Relaxed crystal structures

Ta4N5 (I4/m), relaxed in r2SCAN+rVV10:
{"group": "I4/m", "cell": {"a": 6.846, "c": 4.261}, "sites": [["Ta", "8h", 0.1055, 0.2834, 0], ["N", "2a", 0, 0, 0], ["N", "8h", 0.1922, 0.5914, 0]]}

Ta3NbN6 (P63/mcm), relaxed in r2SCAN+rVV10:
{"group": "P6_3/mcm", "cell": {"a": 5.219, "c": 10.161}, "sites": [["Nb", "2b", 0, 0, 0], ["Ta", "6g", 0.3458, 0, 0.25], ["N", "12k", 0.6876, 0, 0.1296]]}

Ca2CuTa3N6 (R-3m), relaxed in r2SCAN+rVV10:
{"group": "R-3m", "cell": {"a": 3.149, "c": 50.548}, "sites": [["Cu", "3a", 0, 0, 0], ["Ta", "3b", 0, 0, 0.5], ["Ta", "6c", 0, 0, 0.2769], ["Ca", "6c", 0, 0, 0.1122], ["N", "6c", 0, 0, 0.0364], ["N", "6c", 0, 0, 0.4136], ["N", "6c", 0, 0, 0.1901]]}

Ta3N4 (I4/mmm), relaxed in r2SCAN+rVV10:
{"group": "I4/mmm", "cell": {"a": 4.264, "c": 8.532}, "sites": [["Ta", "2b", 0, 0, 0.5], ["Ta", "4d", 0, 0.5, 0.25], ["N", "4c", 0, 0.5, 0], ["N", "4e", 0, 0, 0.246]]}

Ta2N3 (P-4m2), relaxed in r2SCAN+rVV10:
{"group": "P-4m2", "cell": {"a": 2.967, "c": 5.768}, "sites": [["Ta", "2g", 0, 0.5, 0.2438], ["N", "1c", 0.5, 0.5, 0.5], ["N", "2g", 0, 0.5, 0.8598]]}

Ta3N4 (I-4m2), relaxed in r2SCAN+rVV10:
{"group": "I-4m2", "cell": {"a": 2.957, "c": 17.24}, "sites": [["Ta", "2a", 0, 0, 0], ["Ta", "4e", 0, 0, 0.3308], ["N", "2b", 0, 0, 0.5], ["N", "4e", 0, 0, 0.1252], ["N", "2c", 0, 0.5, 0.25]]}

Ta2NbN4 (I4/mmm), relaxed in r2SCAN+rVV10:
{"group": "I4/mmm", "cell": {"a": 4.271, "c": 8.519}, "sites": [["Nb", "2b", 0, 0, 0.5], ["Ta", "4d", 0, 0.5, 0.25], ["N", "4c", 0, 0.5, 0], ["N", "4e", 0, 0, 0.2444]]}

LiTa8Mo4N16 (P4/mmm), relaxed in r2SCAN:
{"group": "P4/mmm", "cell": {"a": 6.027, "c": 8.45}, "sites": [["Li", "1a", 0, 0, 0], ["Mo", "2f", 0, 0.5, 0], ["Mo", "1b", 0, 0, 0.5], ["Mo", "1d", 0.5, 0.5, 0.5], ["Ta", "8r", 0.2523, 0.2523, 0.2534], ["N", "4j", 0.2468, 0.2468, 0], ["N", "4k", 0.25, 0.25, 0.5], ["N", "2g", 0, 0, 0.2427], ["N", "2h", 0.5, 0.5, 0.2411], ["N", "4i", 0, 0.5, 0.2584]]}

LiTa8W4N16 (P4/mmm), relaxed in r2SCAN:
{"group": "P4/mmm", "cell": {"a": 6.019, "c": 8.476}, "sites": [["Li", "1a", 0, 0, 0], ["W", "2f", 0, 0.5, 0], ["W", "1b", 0, 0, 0.5], ["W", "1d", 0.5, 0.5, 0.5], ["Ta", "8r", 0.2521, 0.2521, 0.2537], ["N", "4j", 0.2468, 0.2468, 0], ["N", "4k", 0.25, 0.25, 0.5], ["N", "2g", 0, 0, 0.2428], ["N", "2h", 0.5, 0.5, 0.2417], ["N", "4i", 0, 0.5, 0.2575]]}

LiTa8Mo4N16 (P4/mmm), relaxed in r2SCAN+rVV10:
{"group": "P4/mmm", "cell": {"a": 6.016, "c": 8.433}, "sites": [["Li", "1a", 0, 0, 0], ["Mo", "2f", 0, 0.5, 0], ["Mo", "1b", 0, 0, 0.5], ["Mo", "1d", 0.5, 0.5, 0.5], ["Ta", "8r", 0.2523, 0.2523, 0.2533], ["N", "4j", 0.2469, 0.2469, 0], ["N", "4k", 0.25, 0.25, 0.5], ["N", "2g", 0, 0, 0.2423], ["N", "2h", 0.5, 0.5, 0.2406], ["N", "4i", 0, 0.5, 0.2589]]}
